Relaxed crystal structures

Mg2Pd5Sn (Pbam), relaxed in r2SCAN:
{"group": "Pbam", "cell": {"a": 5.553, "b": 10.952, "c": 4.158}, "sites": [["Mg", "4g", 0.1819, 0.1414, 0], ["Pd", "2b", 0, 0, 0.5], ["Pd", "4g", 0.2028, 0.3868, 0], ["Pd", "4h", 0.0632, 0.745, 0.5], ["Sn", "2d", 0, 0.5, 0.5]]}

MgPd6Ga (Cmmm), relaxed in r2SCAN:
{"group": "Cmmm", "cell": {"a": 7.229, "b": 8.106, "c": 4.086}, "sites": [["Mg", "2a", 0, 0, 0], ["Pd", "4e", 0.25, 0.25, 0], ["Pd", "4h", 0.2927, 0, 0.5], ["Pd", "4j", 0, 0.218, 0.5], ["Ga", "2b", 0.5, 0, 0]]}

YMg2Pd5 (I4/mmm), relaxed in r2SCAN:
{"group": "I4/mmm", "cell": {"a": 4.199, "c": 14.925}, "sites": [["Y", "2a", 0, 0, 0], ["Mg", "4e", 0, 0, 0.2519], ["Pd", "2b", 0, 0, 0.5], ["Pd", "8g", 0, 0.5, 0.1358]]}

TbMgPd (P-62m), relaxed in r2SCAN:
{"group": "P-62m", "cell": {"a": 7.469, "c": 4.025}, "sites": [["Tb", "3f", 0.4136, 0, 0], ["Mg", "3g", 0.7575, 0, 0.5], ["Pd", "1a", 0, 0, 0], ["Pd", "2d", "1/3", "2/3", 0.5]]}
